Relaxed structures: AlAs0.875Sb0.125/AlAs on GaAs0.875Sb0.125(001)

Each layer is strained to the substrate's lattice, and an alloy is one quasirandom cell.

A superlattice of the two layers (Al48As45Sb3), relaxed in r2SCAN:
96
Lattice="8.0723 0 0 0 8.0723 0 0 0 34.1146" pbc="T T T"
Al 0.101 4.038 0.671
Al 3.934 4.039 0.663
Al 0.008 8.07 0.764
Al 4.029 8.067 0.757
As 2.022 4.041 2.184
Sb 6.05 4.042 2.17
As 2.023 8.067 2.183
As 6.051 8.067 2.175
Al 2.03 2.013 3.592
Al 2.02 6.059 3.611
Al 6.043 1.923 3.673
Al 6.053 6.149 3.694
As 0.02 2.003 5.012
As 4.018 2.003 5.061
As 0.02 6.068 5.061
As 4.017 6.069 5.069
Al 0.015 0.025 6.448
Al 0.002 4.01 6.429
Al 4.022 0.002 6.487
Al 4.037 4.034 6.467
As 1.999 0.023 7.865
As 6.074 0.022 7.866
As 2 4.012 7.865
As 6.075 4.012 7.864
Al 1.925 6.067 9.219
Al 6.156 6.053 9.239
Al 2.011 2.002 9.308
Al 6.062 2.017 9.326
As 0.015 2.001 10.738
As 4.021 1.99 10.732
As 0.018 6.076 10.74
Sb 4.027 6.068 10.745
Al 0.091 4.035 12.115
Al 0.006 0.009 12.2
Al 3.929 3.925 12.209
Al 4.035 0.097 12.292
As 1.995 0.021 13.665
As 6.079 0.026 13.666
As 1.985 4.017 13.675
Sb 6.073 4.022 13.672
Al 1.99 2.012 15.108
Al 2.015 6.063 15.07
Al 6.08 1.923 15.202
Al 6.053 6.159 15.16
As 4.011 2 16.532
As 0.022 6.076 16.531
As 4.011 6.076 16.524
As 0.025 1.999 16.583
Al 0.001 4.049 17.939
Al 4.033 4.039 17.92
Al 4.009 0 17.96
Al 0.026 8.061 17.98
As 2.022 4.042 19.345
As 6.049 4.041 19.337
As 6.048 8.069 19.346
As 2.023 8.068 19.395
Al 6.052 2.02 20.749
Al 2.019 2.03 20.767
Al 2.022 6.043 20.776
Al 6.049 6.054 20.757
As 4.04 2.022 22.167
As 8.067 2.022 22.164
As 4.04 6.051 22.176
As 8.068 6.051 22.167
Al 4.037 0.002 23.574
Al 8.071 0.001 23.57
Al 4.038 4.034 23.579
Al 8.069 4.036 23.575
As 2.017 0.001 24.981
As 6.055 0.001 24.981
As 2.017 4.035 24.981
As 6.055 4.035 24.981
Al 2.017 2.019 26.39
Al 6.055 2.021 26.386
Al 2.018 6.054 26.389
Al 6.054 6.052 26.384
As 4.04 2.023 27.793
As 8.068 2.022 27.795
As 8.068 6.05 27.793
As 4.04 6.05 27.794
Al 4.047 0.001 29.191
Al 8.06 -0.001 29.191
Al 4.037 4.036 29.21
Al 8.071 4.036 29.209
As 2.017 0.001 30.567
As 6.054 0 30.618
As 2.017 4.036 30.617
As 6.054 4.035 30.625
Al 2.017 1.991 31.994
Al 6.055 2.016 32.035
Al 2.017 6.082 31.991
Al 6.055 6.056 32.032
As 0.021 1.993 33.425
As 4.015 1.992 33.421
As 0.021 6.079 33.421
As 4.015 6.079 33.415
